Relaxed crystal structures

In3Te (Imma), relaxed in r2SCAN+rVV10:
{"group": "Imma", "cell": {"a": 8.324, "b": 8.37, "c": 6.52}, "sites": [["In", "4e", 0, 0.25, 0.0958], ["In", "8g", 0.25, 0.0135, 0.25], ["Te", "4e", 0, 0.25, 0.6383]]}

Cu2CdGeTe4 (I-42m), relaxed in PBEsol:
{"group": "I-42m", "cell": {"a": 6.13, "c": 11.893}, "sites": [["Cu", "4d", 0, 0.5, 0.25], ["Cd", "2a", 0, 0, 0], ["Ge", "2b", 0, 0, 0.5], ["Te", "8i", 0.2375, 0.2375, 0.3611]]}

Ag2Te (P21/c), relaxed in r2SCAN+rVV10:
{"group": "P2_1/c", "cell": {"a": 7.966, "b": 4.443, "c": 9.034, "beta": 122.46}, "sites": [["Ag", "4e", 0.0314, 0.1237, 0.1577], ["Ag", "4e", 0.3323, 0.6456, 0.3454], ["Te", "4e", 0.2745, 0.145, 0.5336]]}

NaCu3Te2 (R-3m), relaxed in r2SCAN+rVV10:
{"group": "R-3m", "cell": {"a": 4.223, "c": 23.541}, "sites": [["Na", "3a", 0, 0, 0], ["Cu", "3b", 0, 0, 0.5], ["Cu", "6c", 0, 0, 0.1338], ["Te", "6c", 0, 0, 0.2466]]}
